Relaxed structures from a DFT study of Ru(acac)2(CO)2 adsorbed on Ru(0001) precovered with 7.5 H per nm²

They can include metastable forms and reference structures, such as a clean host or a free molecule. Learned potentials proposed many of the starting structures, and made any amorphous part.

A slab (C12H26O6Ru101), relaxed in rev-vdW-DF2 with the first 50 atoms held:
145
Lattice="13.5531 0 0 -6.7765 11.7373 0 0 0 27.5" pbc="T T F"
Ru 0 1.565 6
Ru 2.711 1.565 6
Ru 5.421 1.565 6
Ru 8.132 1.565 6
Ru 10.842 1.565 6
Ru -1.355 3.912 6
Ru 1.355 3.912 6
Ru 4.066 3.912 6
Ru 6.777 3.912 6
Ru 9.487 3.912 6
Ru -2.711 6.26 6
Ru 0 6.26 6
Ru 2.711 6.26 6
Ru 5.421 6.26 6
Ru 8.132 6.26 6
Ru -4.066 8.607 6
Ru -1.355 8.607 6
Ru 1.355 8.607 6
Ru 4.066 8.607 6
Ru 6.776 8.607 6
Ru -5.421 10.955 6
Ru -2.711 10.955 6
Ru 0 10.955 6
Ru 2.711 10.955 6
Ru 5.421 10.955 6
Ru 1.355 0.782 8.138
Ru 4.066 0.782 8.138
Ru 6.777 0.782 8.138
Ru 9.487 0.782 8.138
Ru 12.198 0.782 8.138
Ru 0 3.13 8.138
Ru 2.711 3.13 8.138
Ru 5.421 3.13 8.138
Ru 8.132 3.13 8.138
Ru 10.843 3.13 8.138
Ru -1.355 5.477 8.138
Ru 1.355 5.477 8.138
Ru 4.066 5.477 8.138
Ru 6.777 5.477 8.138
Ru 9.487 5.477 8.138
Ru -2.711 7.825 8.138
Ru 0 7.825 8.138
Ru 2.711 7.825 8.138
Ru 5.421 7.825 8.138
Ru 8.132 7.825 8.138
Ru -4.066 10.172 8.138
Ru -1.355 10.172 8.138
Ru 1.355 10.172 8.138
Ru 4.066 10.172 8.138
Ru 6.777 10.172 8.138
Ru 5.418 1.565 10.248
Ru 5.414 6.278 10.244
Ru 0.009 1.568 10.251
Ru 2.708 1.569 10.278
Ru 8.127 1.564 10.259
Ru 10.849 1.565 10.26
Ru -1.358 3.909 10.255
Ru 1.359 3.91 10.255
Ru 4.079 3.898 10.273
Ru 6.778 3.882 10.253
Ru 9.497 3.905 10.266
Ru -2.712 6.266 10.273
Ru -0.001 6.256 10.264
Ru 2.707 6.259 10.286
Ru 8.137 6.259 10.259
Ru -4.07 8.605 10.26
Ru -1.356 8.602 10.272
Ru 1.352 8.611 10.265
Ru 4.069 8.61 10.257
Ru 6.792 8.605 10.255
Ru 2.711 10.949 10.283
Ru -5.42 10.956 10.274
Ru -2.715 10.951 10.274
Ru 0 10.954 10.283
Ru 5.425 10.958 10.268
Ru 12.208 0.781 12.331
Ru 10.875 3.108 12.337
Ru 1.361 5.46 12.344
Ru 4.056 5.497 12.333
Ru 6.709 5.475 12.272
Ru 9.46 5.463 12.345
Ru -2.722 7.839 12.343
Ru -4.043 10.161 12.336
Ru 6.762 10.189 12.35
Ru 1.33 0.777 12.367
Ru 4.075 0.757 12.389
Ru 6.795 0.776 12.354
Ru 9.501 0.797 12.352
Ru 0.012 3.138 12.359
Ru 8.169 3.109 12.405
Ru 2.687 3.168 12.364
Ru 5.464 3.171 12.436
Ru -1.361 5.47 12.358
Ru -0.018 7.812 12.394
Ru 2.734 7.813 12.4
Ru 5.418 7.819 12.376
Ru 8.174 7.778 12.416
Ru -1.372 10.152 12.371
Ru 1.355 10.173 12.4
Ru 4.065 10.195 12.356
H 5.408 0.009 13.428
H 8.145 0.042 13.43
H 10.884 0.044 13.431
H 1.321 2.373 13.44
H 4.073 2.355 13.357
H -1.298 3.943 13.433
H -1.388 7.019 13.436
H 1.357 7.016 13.416
H -0.02 9.366 13.435
H 2.728 9.385 13.431
H -4.085 11.722 13.416
H 4.062 7.103 13.47
C 6.851 8.318 13.877
O 6.09 5.304 14.252
C 6.057 3.916 14.448
O 8.936 5.252 14.369
O 6.711 9.486 14.361
C 7.384 3.291 14.527
C 8.677 3.9 14.519
H 10.772 3.473 14.928
H 7.376 2.292 14.975
Ru 7.52 6.688 15.069
H 9.656 2.12 15.292
C 9.77 3.212 15.304
H 4.074 3.942 15.304
C 5.067 3.528 15.53
H 4.98 2.436 15.613
C 8.811 7.821 15.733
O 5.954 7.577 16.071
O -3.925 8.508 16.183
H 9.709 3.579 16.344
H 5.4 3.935 16.501
O 7.695 5.383 16.674
H 3.533 7.903 17.039
C 5.579 7.34 17.269
H 4.6 9.224 17.53
C 4.384 8.157 17.688
C 7.138 5.489 17.824
C 6.149 6.418 18.162
H 7.431 3.459 18.438
H 4.109 7.982 18.734
C 7.603 4.472 18.832
H 8.687 4.58 18.986
H 5.738 6.372 19.168
H 7.088 4.578 19.793

A slab (C12H26O6Ru101), relaxed in rev-vdW-DF2 with the first 50 atoms held:
145
Lattice="13.5531 0 0 -6.7765 11.7373 0 0 0 27.5" pbc="T T F"
Ru 0 1.565 6
Ru 2.711 1.565 6
Ru 5.421 1.565 6
Ru 8.132 1.565 6
Ru 10.842 1.565 6
Ru -1.355 3.912 6
Ru 1.355 3.912 6
Ru 4.066 3.912 6
Ru 6.777 3.912 6
Ru 9.487 3.912 6
Ru -2.711 6.26 6
Ru 0 6.26 6
Ru 2.711 6.26 6
Ru 5.421 6.26 6
Ru 8.132 6.26 6
Ru -4.066 8.607 6
Ru -1.355 8.607 6
Ru 1.355 8.607 6
Ru 4.066 8.607 6
Ru 6.776 8.607 6
Ru -5.421 10.955 6
Ru -2.711 10.955 6
Ru 0 10.955 6
Ru 2.711 10.955 6
Ru 5.421 10.955 6
Ru 1.355 0.782 8.138
Ru 4.066 0.782 8.138
Ru 6.777 0.782 8.138
Ru 9.487 0.782 8.138
Ru 12.198 0.782 8.138
Ru 0 3.13 8.138
Ru 2.711 3.13 8.138
Ru 5.421 3.13 8.138
Ru 8.132 3.13 8.138
Ru 10.843 3.13 8.138
Ru -1.355 5.477 8.138
Ru 1.355 5.477 8.138
Ru 4.066 5.477 8.138
Ru 6.777 5.477 8.138
Ru 9.487 5.477 8.138
Ru -2.711 7.825 8.138
Ru 0 7.825 8.138
Ru 2.711 7.825 8.138
Ru 5.421 7.825 8.138
Ru 8.132 7.825 8.138
Ru -4.066 10.172 8.138
Ru -1.355 10.172 8.138
Ru 1.355 10.172 8.138
Ru 4.066 10.172 8.138
Ru 6.777 10.172 8.138
Ru 5.419 1.572 10.247
Ru 5.413 6.28 10.247
Ru 8.141 6.25 10.245
Ru 0.009 1.562 10.257
Ru 2.717 1.569 10.274
Ru 8.124 1.565 10.262
Ru 10.848 1.561 10.257
Ru -1.349 3.91 10.262
Ru 1.358 3.912 10.268
Ru 4.081 3.895 10.269
Ru 6.774 3.893 10.254
Ru 9.498 3.91 10.261
Ru -2.715 6.271 10.264
Ru -0.003 6.257 10.277
Ru 2.705 6.259 10.272
Ru -4.076 8.604 10.265
Ru -1.357 8.606 10.276
Ru 1.349 8.61 10.262
Ru 4.068 8.611 10.266
Ru 6.795 8.606 10.259
Ru -5.422 10.952 10.281
Ru -2.721 10.954 10.267
Ru 0 10.956 10.279
Ru 2.712 10.951 10.278
Ru 5.427 10.961 10.28
Ru 6.771 0.773 12.332
Ru 9.493 0.794 12.348
Ru 10.882 3.11 12.317
Ru 4.037 5.482 12.323
Ru 6.713 5.491 12.27
Ru 9.483 5.459 12.332
Ru -2.711 7.845 12.342
Ru 5.395 7.843 12.319
Ru -4.015 10.17 12.336
Ru -1.372 10.183 12.348
Ru 1.352 0.786 12.4
Ru 4.101 0.753 12.364
Ru 12.187 0.796 12.36
Ru 0.002 3.141 12.363
Ru 8.173 3.11 12.396
Ru 2.715 3.17 12.368
Ru -1.376 5.467 12.356
Ru 1.366 5.467 12.374
Ru -0.026 7.831 12.396
Ru 2.729 7.818 12.395
Ru 1.334 10.189 12.401
Ru 4.059 10.171 12.362
Ru 6.754 10.151 12.382
Ru 5.471 3.183 12.464
Ru 8.165 7.784 12.479
H 8.123 0.035 13.428
H 10.864 0.045 13.43
H -0.004 0.072 13.404
H 4.105 2.346 13.383
H 1.357 2.359 13.42
H -0.032 4.669 13.43
H -1.405 7.027 13.431
H 1.366 7.034 13.417
H 4.072 7.059 13.435
H -0.027 9.403 13.439
H 2.72 9.382 13.429
H -4.051 11.718 13.424
C 7.39 8.385 14.141
O 6.322 5.365 14.29
O 9.109 5.195 14.364
C 7.495 3.284 14.532
C 8.808 3.846 14.475
C 6.199 3.976 14.462
O 6.887 9.435 14.531
H 10.92 3.282 14.612
H 7.454 2.284 14.976
C 9.948 3.109 15.133
H 9.768 2.028 15.191
Ru 7.802 6.631 15.191
H 4.211 4.082 15.308
C 5.187 3.633 15.542
H 5.058 2.546 15.63
C -4.397 7.627 15.945
H 10.085 3.526 16.147
O 6.26 7.524 16.215
O -3.534 8.223 16.437
H 5.529 4.033 16.513
O 7.916 5.235 16.716
H 3.823 7.821 17.211
C 5.867 7.241 17.398
H 4.909 9.129 17.697
C 4.688 8.063 17.847
C 7.364 5.314 17.871
C 6.409 6.262 18.249
H 7.583 3.25 18.388
C 7.79 4.236 18.831
H 4.429 7.876 18.895
H 8.876 4.298 18.991
H 5.993 6.185 19.252
H 7.275 4.314 19.796

A slab (C12H26O6Ru101), relaxed in rev-vdW-DF2 with the first 50 atoms held:
145
Lattice="13.5531 0 0 -6.7765 11.7373 0 0 0 27.5" pbc="T T F"
Ru 0 1.565 6
Ru 2.711 1.565 6
Ru 5.421 1.565 6
Ru 8.132 1.565 6
Ru 10.842 1.565 6
Ru -1.355 3.912 6
Ru 1.355 3.912 6
Ru 4.066 3.912 6
Ru 6.777 3.912 6
Ru 9.487 3.912 6
Ru -2.711 6.26 6
Ru 0 6.26 6
Ru 2.711 6.26 6
Ru 5.421 6.26 6
Ru 8.132 6.26 6
Ru -4.066 8.607 6
Ru -1.355 8.607 6
Ru 1.355 8.607 6
Ru 4.066 8.607 6
Ru 6.776 8.607 6
Ru -5.421 10.955 6
Ru -2.711 10.955 6
Ru 0 10.955 6
Ru 2.711 10.955 6
Ru 5.421 10.955 6
Ru 1.355 0.782 8.138
Ru 4.066 0.782 8.138
Ru 6.777 0.782 8.138
Ru 9.487 0.782 8.138
Ru 12.198 0.782 8.138
Ru 0 3.13 8.138
Ru 2.711 3.13 8.138
Ru 5.421 3.13 8.138
Ru 8.132 3.13 8.138
Ru 10.843 3.13 8.138
Ru -1.355 5.477 8.138
Ru 1.355 5.477 8.138
Ru 4.066 5.477 8.138
Ru 6.777 5.477 8.138
Ru 9.487 5.477 8.138
Ru -2.711 7.825 8.138
Ru 0 7.825 8.138
Ru 2.711 7.825 8.138
Ru 5.421 7.825 8.138
Ru 8.132 7.825 8.138
Ru -4.066 10.172 8.138
Ru -1.355 10.172 8.138
Ru 1.355 10.172 8.138
Ru 4.066 10.172 8.138
Ru 6.777 10.172 8.138
Ru -1.351 3.898 10.226
Ru 0.01 1.572 10.261
Ru 2.704 1.566 10.285
Ru 5.426 1.568 10.271
Ru 8.127 1.562 10.264
Ru 10.852 1.562 10.28
Ru 1.357 3.918 10.271
Ru 4.064 3.905 10.264
Ru 6.777 3.911 10.258
Ru 9.486 3.905 10.264
Ru -2.709 6.28 10.253
Ru 0.011 6.262 10.257
Ru 2.72 6.257 10.269
Ru 5.421 6.252 10.269
Ru 8.13 6.257 10.276
Ru -4.05 8.602 10.264
Ru -1.36 8.611 10.265
Ru 1.362 8.607 10.263
Ru 4.072 8.604 10.273
Ru 6.78 8.607 10.266
Ru -2.708 10.948 10.266
Ru -0.003 10.946 10.252
Ru -5.41 10.955 10.273
Ru 2.714 10.952 10.259
Ru 5.43 10.958 10.267
Ru -1.405 5.426 12.25
Ru 12.198 0.777 12.335
Ru 2.746 3.15 12.336
Ru 10.847 3.103 12.315
Ru 4.077 5.458 12.343
Ru 9.471 5.474 12.32
Ru 2.727 7.834 12.338
Ru 1.349 10.183 12.348
Ru 6.795 10.171 12.332
Ru 1.343 0.747 12.354
Ru 4.059 0.78 12.365
Ru 6.786 0.759 12.365
Ru 9.502 0.785 12.362
Ru 5.409 3.138 12.363
Ru 8.139 3.122 12.394
Ru 1.36 5.491 12.355
Ru 6.775 5.472 12.371
Ru 0.04 7.811 12.405
Ru 5.461 7.815 12.396
Ru 8.143 7.824 12.356
Ru -4.068 10.167 12.378
Ru -1.339 10.194 12.375
Ru 4.086 10.194 12.387
Ru 0.001 3.156 12.46
Ru -2.653 7.738 12.481
H 10.851 0.001 13.442
H 6.782 2.343 13.421
H 9.48 2.343 13.431
H 4.043 2.354 13.448
H 8.129 4.679 13.431
H 4.089 7.007 13.401
H 6.788 7.035 13.449
H -4.043 8.604 13.409
H 5.44 9.398 13.425
H 2.715 9.45 13.387
H -2.755 10.954 13.441
H 0.031 10.922 13.472
C 0.362 2.375 14.159
O -1.804 5.392 14.247
O 0.973 5.79 14.402
C -2 6.776 14.462
C 0.589 7.11 14.534
C -0.771 7.561 14.55
O 0.794 1.349 14.645
H 2.611 7.726 15.045
H -0.904 8.55 14.999
Ru -0.242 4.206 15.151
H 9.539 6.55 15.223
C 1.575 7.891 15.374
H 1.364 8.968 15.361
C -3.068 7.03 15.509
H -3.249 8.106 15.633
C -1.413 3.012 15.92
O 1.5 3.572 16.028
O 11.38 2.308 16.44
H 1.504 7.519 16.412
H -2.729 6.603 16.468
H 4.071 3.855 16.624
O -0.543 5.522 16.708
C 2.003 4.037 17.107
H 3.364 2.402 17.343
C 3.378 3.499 17.403
C 0.197 5.63 17.754
C 1.403 4.962 17.979
H -0.525 7.575 18.291
H 3.745 3.818 18.385
C -0.33 6.606 18.774
H 1.942 5.201 18.895
H -1.292 6.24 19.164
H 0.366 6.746 19.608

A slab (C12H26O6Ru101), relaxed in rev-vdW-DF2 with the first 50 atoms held:
145
Lattice="13.5531 0 0 -6.7765 11.7373 0 0 0 27.5" pbc="T T F"
Ru 0 1.565 6
Ru 2.711 1.565 6
Ru 5.421 1.565 6
Ru 8.132 1.565 6
Ru 10.842 1.565 6
Ru -1.355 3.912 6
Ru 1.355 3.912 6
Ru 4.066 3.912 6
Ru 6.777 3.912 6
Ru 9.487 3.912 6
Ru -2.711 6.26 6
Ru 0 6.26 6
Ru 2.711 6.26 6
Ru 5.421 6.26 6
Ru 8.132 6.26 6
Ru -4.066 8.607 6
Ru -1.355 8.607 6
Ru 1.355 8.607 6
Ru 4.066 8.607 6
Ru 6.776 8.607 6
Ru -5.421 10.955 6
Ru -2.711 10.955 6
Ru 0 10.955 6
Ru 2.711 10.955 6
Ru 5.421 10.955 6
Ru 1.355 0.782 8.138
Ru 4.066 0.782 8.138
Ru 6.777 0.782 8.138
Ru 9.487 0.782 8.138
Ru 12.198 0.782 8.138
Ru 0 3.13 8.138
Ru 2.711 3.13 8.138
Ru 5.421 3.13 8.138
Ru 8.132 3.13 8.138
Ru 10.843 3.13 8.138
Ru -1.355 5.477 8.138
Ru 1.355 5.477 8.138
Ru 4.066 5.477 8.138
Ru 6.777 5.477 8.138
Ru 9.487 5.477 8.138
Ru -2.711 7.825 8.138
Ru 0 7.825 8.138
Ru 2.711 7.825 8.138
Ru 5.421 7.825 8.138
Ru 8.132 7.825 8.138
Ru -4.066 10.172 8.138
Ru -1.355 10.172 8.138
Ru 1.355 10.172 8.138
Ru 4.066 10.172 8.138
Ru 6.777 10.172 8.138
Ru 8.143 6.25 10.245
Ru 5.414 6.28 10.246
Ru 0.006 1.568 10.262
Ru 2.712 1.571 10.268
Ru 5.417 1.571 10.253
Ru 8.128 1.565 10.259
Ru 10.847 1.563 10.256
Ru -1.351 3.909 10.255
Ru 1.356 3.91 10.26
Ru 4.081 3.895 10.268
Ru 6.774 3.891 10.254
Ru 9.5 3.91 10.262
Ru -2.713 6.268 10.268
Ru -0.004 6.255 10.273
Ru 2.704 6.258 10.274
Ru -4.076 8.603 10.268
Ru -1.357 8.603 10.275
Ru 1.351 8.61 10.262
Ru 4.069 8.61 10.267
Ru 6.795 8.606 10.261
Ru -5.423 10.953 10.281
Ru -2.718 10.955 10.276
Ru 0 10.954 10.282
Ru 2.712 10.95 10.278
Ru 5.428 10.96 10.279
Ru 9.492 0.786 12.346
Ru 10.892 3.115 12.318
Ru 0.002 3.167 12.342
Ru -1.352 5.455 12.337
Ru 1.35 5.455 12.349
Ru 4.041 5.485 12.321
Ru 6.713 5.492 12.269
Ru 9.485 5.459 12.336
Ru -2.718 7.849 12.348
Ru 5.395 7.842 12.319
Ru -4.025 10.157 12.339
Ru 1.345 0.787 12.402
Ru 4.078 0.761 12.388
Ru 6.793 0.781 12.353
Ru 12.191 0.793 12.358
Ru 8.171 3.111 12.395
Ru 2.696 3.177 12.366
Ru -0.023 7.809 12.399
Ru 2.73 7.812 12.395
Ru -1.37 10.157 12.371
Ru 1.355 10.174 12.398
Ru 4.062 10.172 12.361
Ru 6.755 10.151 12.38
Ru 5.476 3.196 12.457
Ru 8.164 7.781 12.483
H 5.412 0.017 13.431
H 8.143 0.04 13.431
H -0.006 0.079 13.412
H 10.867 0.051 13.43
H 1.348 2.385 13.421
H 4.082 2.366 13.369
H -1.386 7.011 13.424
H 1.35 7.017 13.416
H 4.068 7.056 13.439
H -0.022 9.373 13.434
H 2.726 9.376 13.435
H -4.081 11.732 13.425
C 7.39 8.389 14.144
O 6.315 5.366 14.288
O 9.104 5.201 14.37
C 7.493 3.287 14.53
C 8.805 3.853 14.477
C 6.194 3.976 14.458
O 6.888 9.439 14.534
H 10.916 3.296 14.621
H 7.454 2.287 14.973
C 9.943 3.115 15.136
H 9.768 2.032 15.185
Ru 7.79 6.632 15.192
H 4.206 4.078 15.302
C 5.18 3.625 15.532
H 5.048 2.537 15.609
C 9.139 7.631 15.954
H 10.073 3.525 16.154
O 6.233 7.521 16.199
O -3.554 8.23 16.448
H 5.52 4.012 16.509
O 7.896 5.237 16.718
H 3.754 7.732 17.162
C 5.814 7.221 17.368
H 4.797 9.088 17.611
C 4.61 8.02 17.792
C 7.32 5.307 17.863
C 6.346 6.242 18.225
H 7.555 3.243 18.377
C 7.739 4.23 18.828
H 4.353 7.854 18.844
H 8.821 4.306 19.013
H 5.909 6.154 19.217
H 7.202 4.298 19.781

A slab (C12H26O6Ru101), relaxed in rev-vdW-DF2 with the first 50 atoms held:
145
Lattice="13.5531 0 0 -6.7765 11.7373 0 0 0 27.5" pbc="T T F"
Ru 0 1.565 6
Ru 2.711 1.565 6
Ru 5.421 1.565 6
Ru 8.132 1.565 6
Ru 10.842 1.565 6
Ru -1.355 3.912 6
Ru 1.355 3.912 6
Ru 4.066 3.912 6
Ru 6.777 3.912 6
Ru 9.487 3.912 6
Ru -2.711 6.26 6
Ru 0 6.26 6
Ru 2.711 6.26 6
Ru 5.421 6.26 6
Ru 8.132 6.26 6
Ru -4.066 8.607 6
Ru -1.355 8.607 6
Ru 1.355 8.607 6
Ru 4.066 8.607 6
Ru 6.776 8.607 6
Ru -5.421 10.955 6
Ru -2.711 10.955 6
Ru 0 10.955 6
Ru 2.711 10.955 6
Ru 5.421 10.955 6
Ru 1.355 0.782 8.138
Ru 4.066 0.782 8.138
Ru 6.777 0.782 8.138
Ru 9.487 0.782 8.138
Ru 12.198 0.782 8.138
Ru 0 3.13 8.138
Ru 2.711 3.13 8.138
Ru 5.421 3.13 8.138
Ru 8.132 3.13 8.138
Ru 10.843 3.13 8.138
Ru -1.355 5.477 8.138
Ru 1.355 5.477 8.138
Ru 4.066 5.477 8.138
Ru 6.777 5.477 8.138
Ru 9.487 5.477 8.138
Ru -2.711 7.825 8.138
Ru 0 7.825 8.138
Ru 2.711 7.825 8.138
Ru 5.421 7.825 8.138
Ru 8.132 7.825 8.138
Ru -4.066 10.172 8.138
Ru -1.355 10.172 8.138
Ru 1.355 10.172 8.138
Ru 4.066 10.172 8.138
Ru 6.777 10.172 8.138
Ru 10.841 1.558 10.249
Ru -0.005 1.564 10.259
Ru 2.712 1.564 10.26
Ru 5.425 1.567 10.256
Ru 8.133 1.563 10.265
Ru -1.355 3.911 10.264
Ru 1.354 3.911 10.272
Ru 4.066 3.913 10.263
Ru 6.778 3.905 10.262
Ru 9.482 3.912 10.267
Ru -2.713 6.261 10.269
Ru 0.007 6.264 10.255
Ru 2.712 6.254 10.26
Ru 5.419 6.264 10.267
Ru 8.131 6.269 10.262
Ru -4.064 8.607 10.252
Ru -1.354 8.604 10.274
Ru 1.353 8.606 10.265
Ru 4.064 8.613 10.267
Ru 6.778 8.606 10.272
Ru -5.421 10.95 10.285
Ru -2.714 10.948 10.265
Ru -0.006 10.96 10.255
Ru 2.714 10.957 10.264
Ru 5.432 10.954 10.27
Ru 0.007 3.13 12.349
Ru -1.349 5.474 12.334
Ru 4.079 5.473 12.35
Ru 9.5 5.481 12.338
Ru 5.428 7.829 12.342
Ru 8.153 7.826 12.339
Ru -4.053 10.162 12.343
Ru 1.361 10.177 12.331
Ru 4.07 10.157 12.34
Ru 6.774 0.744 12.379
Ru 1.353 0.782 12.359
Ru 4.073 0.771 12.353
Ru 9.493 0.781 12.375
Ru 12.204 0.792 12.357
Ru 2.716 3.123 12.352
Ru 8.137 3.146 12.381
Ru 10.856 3.138 12.36
Ru 5.383 3.152 12.377
Ru 1.34 5.491 12.385
Ru 6.781 5.479 12.359
Ru -2.719 7.825 12.354
Ru -0.006 7.816 12.351
Ru 2.707 7.825 12.364
Ru -1.343 10.168 12.352
Ru 6.769 10.154 12.38
H 2.717 0.007 13.428
H -0.009 0.052 13.427
H 5.391 1.547 13.419
H 8.139 1.53 13.418
H 10.86 1.558 13.435
H 1.305 3.939 13.418
H 6.767 3.95 13.431
H -2.699 4.705 13.438
H 2.702 6.282 13.431
H 6.777 7.041 13.425
H -1.365 8.605 13.431
H 2.686 9.38 13.427
H 8.485 7.768 15.189
H 4.303 9.766 15.254
H 4.112 11.555 15.306
H -3.538 8.676 15.437
H 6.44 8.87 15.396
O 2.604 2.588 15.488
C 6.887 9.791 15.772
C 4.534 10.679 15.819
C -4.532 8.46 15.854
C 6.01 10.863 16.031
C -5.289 9.74 16.083
C 2.112 1.804 16.182
O 13.124 0.272 16.486
O -4.583 10.67 16.606
H -4.382 7.966 16.828
H 4.046 10.615 16.806
Ru 1.378 0.634 17.435
O 0.343 2.199 18.274
C 2.89 0.926 18.487
H -1.939 3.575 18.614
O -6.189 11.022 18.797
O 3.821 1.096 19.149
C -0.563 2.04 19.165
C -1.322 3.303 19.484
C 6.445 11.318 19.641
H -0.616 4.127 19.652
C 12.652 0.849 19.831
H 5.635 9.346 19.804
H 11.581 3.186 20.358
C 5.969 10.155 20.471
H 11.864 0.921 20.578
H 6.811 9.758 21.058
H 5.153 10.429 21.149
